Relaxed structures: P-62m TaN(10-10) on P6/mmm CoSn(0001)

3 cells of TaN(10-10) on 2 of CoSn(0001), with [1-210] along [11-20]; the film is strained by +4.0% and +0.7% in the plane and −1.4% along its normal. The learned potential PET-MAD placed the film on the substrate, for up to three pairs of terminations. DFT then relaxed up to 6 Å on each side of the interface, with the rest of the substrate held and the rest of the film rigid, and the same atoms of each slab alone.

The interface (18 Co, 27 N, 18 Sn and 27 Ta atoms), relaxed in r2SCAN+rVV10:
90
Lattice="5.2309 0 0 0 9.0603 0 0 0 38.4" pbc="T T F"
Sn 2.616 1.513 7.203
Sn 0 3.023 7.203
Sn 0.001 6.043 7.203
Sn 2.615 7.553 7.203
Co 2.614 0.002 9.341
Sn 5.229 0 9.303
Co 1.306 2.264 9.34
Co 3.922 2.268 9.341
Sn 2.613 4.53 9.303
Co 5.229 4.532 9.341
Co 1.306 6.798 9.341
Co 3.921 6.794 9.34
Sn 2.617 1.511 11.421
Sn 0 3.023 11.422
Sn 0.001 6.041 11.421
Sn 2.616 7.553 11.422
Co 2.612 0.003 13.504
Co 1.331 2.314 13.481
Co 3.927 2.28 13.502
Co 0.013 4.532 13.496
Sn 2.635 4.532 13.519
Co 1.331 6.751 13.481
Co 3.928 6.785 13.501
Sn 0.016 0.003 13.673
Sn 2.606 1.525 15.587
Sn 0.011 3.015 15.586
Sn 0.012 6.051 15.586
Sn 2.606 7.541 15.585
Sn 0.114 0.003 16.746
Co 5.125 4.534 17.569
Co 4 2.003 17.715
Co 4.001 7.065 17.712
Co 1.413 2.322 17.756
Sn 2.655 4.533 17.752
Co 1.414 6.744 17.754
Co 2.558 0.003 18.126
Ta 4.7 0.008 19.52
N 1.464 0.007 19.627
N 1.525 2.992 19.631
Ta 4.797 3.087 19.636
Ta 4.797 5.987 19.636
N 1.525 6.082 19.63
Ta 2.03 1.515 20.989
Ta 2.055 4.537 21.017
Ta 2.03 7.56 20.989
N 3.646 0.008 21.25
N 3.619 3.01 21.317
N 3.619 6.065 21.316
N 1.009 0.007 22.243
N 1.006 3.02 22.251
N 1.006 6.055 22.251
Ta 4.66 1.515 22.502
Ta 4.66 4.538 22.513
Ta 4.66 7.561 22.502
Ta 2.047 0.005 23.975
N 4.089 0.008 23.981
Ta 2.049 3.019 23.978
N 4.089 3.024 23.992
Ta 2.048 6.051 23.978
N 4.089 6.053 23.992
Ta 4.657 1.522 25.458
Ta 4.657 4.542 25.458
Ta 4.657 7.562 25.458
N 1.014 0 25.719
N 1.014 3.02 25.719
N 1.014 6.04 25.719
N 3.628 3.017 26.674
N 3.628 6.037 26.674
N 3.628 9.057 26.674
Ta 2.046 1.512 26.941
Ta 2.046 4.532 26.941
Ta 2.046 7.552 26.941
N 1.488 0.001 28.435
N 1.488 3.022 28.435
Ta 4.672 3.017 28.399
N 1.488 6.042 28.435
Ta 4.672 6.037 28.399
Ta 4.672 9.057 28.399
Ta 2.096 1.513 29.9
Ta 2.096 4.533 29.9
Ta 2.096 7.553 29.9
N 3.673 0.002 30.263
N 3.673 3.022 30.263
N 3.673 6.042 30.263
Ta 4.904 1.518 31.103
Ta 4.904 4.538 31.103
Ta 4.904 7.558 31.103
N 1.086 0.002 31.181
N 1.086 3.022 31.181
N 1.086 6.043 31.181

The strained slab of P-62m TaN(10-10) alone (27 N and 27 Ta atoms), relaxed in r2SCAN+rVV10:
54
Lattice="5.2309 0 0 0 9.0603 0 0 0 25.6" pbc="T T F"
Ta 4.777 0.012 7.029
Ta 4.777 3.032 7.029
Ta 4.777 6.052 7.029
N 1.454 0.011 7.108
N 1.454 3.031 7.108
N 1.454 6.051 7.108
Ta 2.023 1.521 8.449
Ta 2.023 4.542 8.449
Ta 2.023 7.562 8.449
N 3.676 0.011 8.7
N 3.675 3.031 8.7
N 3.676 6.052 8.7
N 1.026 0.011 9.733
N 1.026 3.031 9.733
N 1.026 6.051 9.733
Ta 4.681 1.522 9.95
Ta 4.681 4.542 9.95
Ta 4.681 7.562 9.95
Ta 2.067 0.009 11.447
N 4.107 0.012 11.438
Ta 2.067 3.029 11.447
N 4.106 3.032 11.438
Ta 2.067 6.049 11.447
N 4.107 6.053 11.438
Ta 4.669 1.526 12.917
Ta 4.669 4.546 12.917
Ta 4.669 7.566 12.917
N 1.026 0.004 13.178
N 1.026 3.024 13.178
N 1.026 6.044 13.178
N 3.64 0.001 14.133
N 3.64 3.021 14.133
N 3.64 6.041 14.133
Ta 2.057 1.516 14.4
Ta 2.057 4.535 14.4
Ta 2.057 7.556 14.4
N 1.499 0.005 15.894
Ta 4.683 0.001 15.858
N 1.499 3.025 15.894
Ta 4.683 3.021 15.858
N 1.499 6.045 15.894
Ta 4.683 6.041 15.858
Ta 2.108 1.517 17.359
Ta 2.108 4.537 17.359
Ta 2.108 7.557 17.359
N 3.685 0.006 17.721
N 3.685 3.026 17.721
N 3.685 6.046 17.721
N 1.098 0.006 18.639
Ta 4.915 1.522 18.562
N 1.098 3.026 18.639
Ta 4.915 4.542 18.562
N 1.098 6.046 18.639
Ta 4.915 7.562 18.562

The interface (18 Co, 27 N, 18 Sn and 27 Ta atoms), relaxed in r2SCAN+rVV10:
90
Lattice="5.2309 0 0 0 9.0603 0 0 0 38.4" pbc="T T F"
Sn 2.616 1.513 7.125
Sn 0 3.023 7.125
Sn 0.001 6.043 7.125
Sn 2.615 7.553 7.125
Sn 5.229 0 9.225
Sn 2.613 4.53 9.225
Co 2.614 0.002 9.262
Co 1.306 2.264 9.262
Co 3.922 2.268 9.263
Co 5.229 4.532 9.262
Co 1.306 6.798 9.263
Co 3.921 6.794 9.262
Sn 2.617 1.511 11.342
Sn 0 3.023 11.344
Sn 0.001 6.041 11.342
Sn 2.616 7.553 11.344
Sn 0.031 0.003 13.43
Co 2.645 0.003 13.416
Co 1.311 2.237 13.415
Co 3.933 2.216 13.406
Co 0.001 4.533 13.409
Co 1.311 6.829 13.415
Co 3.934 6.849 13.406
Sn 2.621 4.533 13.628
Sn 2.653 1.475 15.53
Sn 5.184 2.998 15.468
Sn 5.184 6.07 15.469
Sn 2.653 7.591 15.53
Sn 2.632 4.533 16.717
Sn 0.08 0.004 17.535
Co 1.316 2.336 17.459
Co 1.317 6.732 17.461
Co 0.056 4.534 17.628
Co 2.779 0.005 17.731
Co 3.916 2.485 17.908
Co 3.914 6.583 17.907
Ta 1.818 4.54 19.437
Ta 1.866 1.555 19.604
Ta 1.866 7.521 19.605
N 3.338 0.008 19.681
N 3.4 2.999 19.69
N 3.4 6.077 19.691
N 0.714 0.009 20.604
N 0.75 3.06 20.637
N 0.75 6.017 20.638
Ta 4.42 1.534 20.907
Ta 4.43 4.538 20.864
Ta 4.42 7.543 20.908
Ta 1.79 0.009 22.366
N 3.837 0.008 22.378
Ta 1.801 3.044 22.383
N 3.848 3.039 22.378
Ta 1.801 6.035 22.383
N 3.848 6.037 22.379
Ta 4.413 1.518 23.852
Ta 4.415 4.537 23.851
Ta 4.413 7.556 23.852
N 0.769 0.011 24.118
N 0.765 3.031 24.127
N 0.765 6.052 24.127
N 3.383 0.001 25.072
N 3.383 3.021 25.072
N 3.383 6.041 25.072
Ta 1.796 1.526 25.331
Ta 1.796 4.546 25.331
Ta 1.796 7.566 25.331
N 1.236 0.012 26.829
Ta 4.442 0.009 26.799
N 1.236 3.032 26.829
Ta 4.442 3.03 26.799
Ta 4.442 6.05 26.799
N 1.236 6.052 26.829
Ta 1.818 1.522 28.296
Ta 1.818 4.542 28.296
Ta 1.818 7.562 28.296
N 3.407 0.011 28.505
N 3.407 3.031 28.505
N 3.407 6.051 28.505
N 0.823 0.008 29.593
N 0.823 3.028 29.593
N 0.823 6.048 29.593
Ta 4.372 1.522 29.805
Ta 4.372 4.542 29.805
Ta 4.372 7.562 29.805
N 3.732 0.011 31.126
N 3.732 3.031 31.126
N 3.732 6.051 31.126
Ta 1.854 0.004 31.29
Ta 1.854 3.024 31.29
Ta 1.854 6.044 31.29

The strained slab of P-62m TaN(10-10) alone (27 N and 27 Ta atoms), relaxed in r2SCAN+rVV10:
54
Lattice="5.2309 0 0 0 9.0603 0 0 0 25.6" pbc="T T F"
Ta 1.9 1.525 7.002
Ta 1.899 4.545 7.002
Ta 1.899 7.565 7.002
N 3.319 0.014 7.087
N 3.319 3.034 7.087
N 3.319 6.054 7.087
N 0.71 0.015 7.909
N 0.71 3.034 7.909
N 0.71 6.055 7.909
Ta 4.398 1.524 8.268
Ta 4.398 4.544 8.267
Ta 4.399 7.564 8.268
Ta 1.778 0.015 9.712
N 3.82 0.013 9.746
Ta 1.778 3.035 9.712
N 3.82 3.034 9.746
Ta 1.778 6.055 9.712
N 3.82 6.054 9.746
Ta 4.4 1.523 11.224
Ta 4.4 4.543 11.224
Ta 4.4 7.563 11.224
N 0.756 0.016 11.465
N 0.756 3.037 11.465
N 0.756 6.057 11.465
N 3.369 0.007 12.425
N 3.369 3.027 12.425
N 3.369 6.047 12.425
Ta 1.782 1.531 12.684
Ta 1.782 4.551 12.684
Ta 1.782 7.571 12.684
N 1.222 0.017 14.182
Ta 4.428 0.015 14.152
N 1.222 3.038 14.182
Ta 4.428 3.035 14.152
N 1.222 6.058 14.182
Ta 4.428 6.055 14.152
Ta 1.804 1.528 15.649
Ta 1.804 4.548 15.649
Ta 1.804 7.568 15.649
N 3.393 0.017 15.858
N 3.393 3.037 15.858
N 3.393 6.057 15.858
N 0.809 0.013 16.946
N 0.809 3.033 16.946
N 0.809 6.053 16.946
Ta 4.358 1.527 17.159
Ta 4.358 4.547 17.159
Ta 4.358 7.567 17.159
N 3.718 0.016 18.48
N 3.718 3.037 18.48
N 3.718 6.057 18.48
Ta 1.84 0.01 18.643
Ta 1.84 3.03 18.643
Ta 1.84 6.05 18.643

The interface (18 Co, 27 N, 18 Sn and 27 Ta atoms), relaxed in r2SCAN+rVV10:
90
Lattice="5.2309 0 0 0 9.0603 0 0 0 38.4" pbc="T T F"
Sn 2.616 1.513 6.98
Sn 0 3.023 6.979
Sn 0.001 6.043 6.98
Sn 2.615 7.553 6.979
Co 2.614 0.002 9.117
Sn 5.229 0 9.079
Co 1.306 2.264 9.117
Co 3.922 2.268 9.118
Sn 2.613 4.53 9.079
Co 5.229 4.532 9.117
Co 1.306 6.798 9.118
Co 3.921 6.794 9.117
Sn 2.617 1.511 11.197
Sn 0 3.023 11.198
Sn 0.001 6.041 11.197
Sn 2.616 7.553 11.198
Sn 0.02 0.001 13.3
Co 2.62 0.002 13.257
Co 1.317 2.241 13.258
Co 3.942 2.214 13.29
Co 0.008 4.532 13.274
Co 1.316 6.821 13.259
Co 3.942 6.849 13.289
Sn 2.627 4.531 13.45
Sn 0.001 2.961 15.337
Sn 0.001 6.101 15.337
Sn 2.628 1.484 15.376
Sn 2.628 7.579 15.376
Sn 2.715 4.531 16.564
Co 2.468 0.001 17.413
Sn 5.059 0.001 17.404
Co 1.428 2.521 17.381
Co 5.148 4.531 17.369
Co 1.428 6.54 17.381
Co 3.991 2.4 17.767
Co 3.99 6.662 17.767
N 2.549 2.922 19.001
N 2.549 6.139 19.001
N 2.512 0.001 19.264
Ta 1.228 4.531 19.372
Ta 1.079 1.459 19.52
Ta 1.08 7.602 19.52
Ta 3.666 3.005 20.712
Ta 3.666 6.057 20.712
Ta 3.659 0.001 20.843
N 0.474 3.06 20.835
N 0.474 6.001 20.835
N 0.438 0 20.969
Ta 1.041 4.53 22.316
Ta 1.036 1.522 22.369
Ta 1.036 7.538 22.369
N 2.657 3.027 22.521
N 2.657 6.036 22.521
N 2.629 0.002 22.591
N 0.013 3.034 23.544
N 0.013 6.025 23.544
N 0.001 9.059 23.571
Ta 3.659 1.52 23.782
Ta 3.659 4.533 23.762
Ta 3.659 7.547 23.782
N 3.096 0.01 25.273
Ta 1.063 3.01 25.271
N 3.096 3.03 25.273
Ta 1.063 6.031 25.271
N 3.096 6.051 25.273
Ta 1.063 9.051 25.271
Ta 3.67 1.514 26.76
Ta 3.67 4.534 26.76
Ta 3.67 7.554 26.76
N 0.022 3.018 26.994
N 0.022 6.038 26.994
N 0.022 9.059 26.994
N 2.653 -0.001 28.006
N 2.653 3.019 28.006
N 2.653 6.039 28.006
Ta 1.051 1.51 28.21
Ta 1.051 4.53 28.21
Ta 1.051 7.55 28.21
N 0.485 3.018 29.713
N 0.485 6.038 29.713
N 0.485 9.058 29.713
Ta 3.693 3.019 29.769
Ta 3.693 6.039 29.769
Ta 3.693 9.059 29.769
Ta 1.315 1.51 31.021
Ta 1.315 4.53 31.021
Ta 1.315 7.55 31.021
N 2.578 0 31.43
N 2.578 3.02 31.43
N 2.578 6.04 31.43

The strained slab of P-62m TaN(10-10) alone (27 N and 27 Ta atoms), relaxed in r2SCAN+rVV10:
54
Lattice="5.2309 0 0 0 9.0603 0 0 0 25.6" pbc="T T F"
N 2.396 0 6.588
N 2.397 3.021 6.591
N 2.397 6.039 6.591
Ta 1.262 1.51 7.072
Ta 1.258 4.53 7.074
Ta 1.262 7.55 7.072
Ta 3.656 0 8.262
Ta 3.656 3.022 8.262
Ta 3.657 6.04 8.262
N 0.446 0 8.433
N 0.446 3.02 8.433
N 0.446 6.04 8.433
Ta 1.037 1.51 9.885
Ta 1.037 4.53 9.886
Ta 1.037 7.55 9.885
N 2.675 0.001 10.059
N 2.675 3.022 10.059
N 2.675 6.042 10.059
N 0.015 3.019 11.081
N 0.015 6.039 11.081
N 0.015 9.059 11.081
Ta 3.668 1.513 11.31
Ta 3.668 4.533 11.31
Ta 3.668 7.553 11.31
N 3.107 0.01 12.803
Ta 1.074 3.01 12.801
N 3.107 3.03 12.803
Ta 1.074 6.03 12.801
N 3.107 6.05 12.803
Ta 1.074 9.05 12.801
Ta 3.681 1.514 14.291
Ta 3.681 4.534 14.291
Ta 3.681 7.554 14.291
N 0.034 3.018 14.524
N 0.034 6.038 14.524
N 0.034 9.058 14.524
N 2.664 3.019 15.537
N 2.664 6.039 15.537
N 2.664 9.059 15.537
Ta 1.062 1.51 15.74
Ta 1.062 4.53 15.74
Ta 1.062 7.55 15.74
N 0.497 3.018 17.243
N 0.497 6.038 17.243
N 0.497 9.058 17.243
Ta 3.704 3.019 17.299
Ta 3.704 6.039 17.299
Ta 3.704 9.059 17.299
Ta 1.327 1.51 18.551
Ta 1.327 4.53 18.551
Ta 1.327 7.55 18.551
N 2.589 -0.001 18.961
N 2.589 3.019 18.961
N 2.589 6.04 18.961
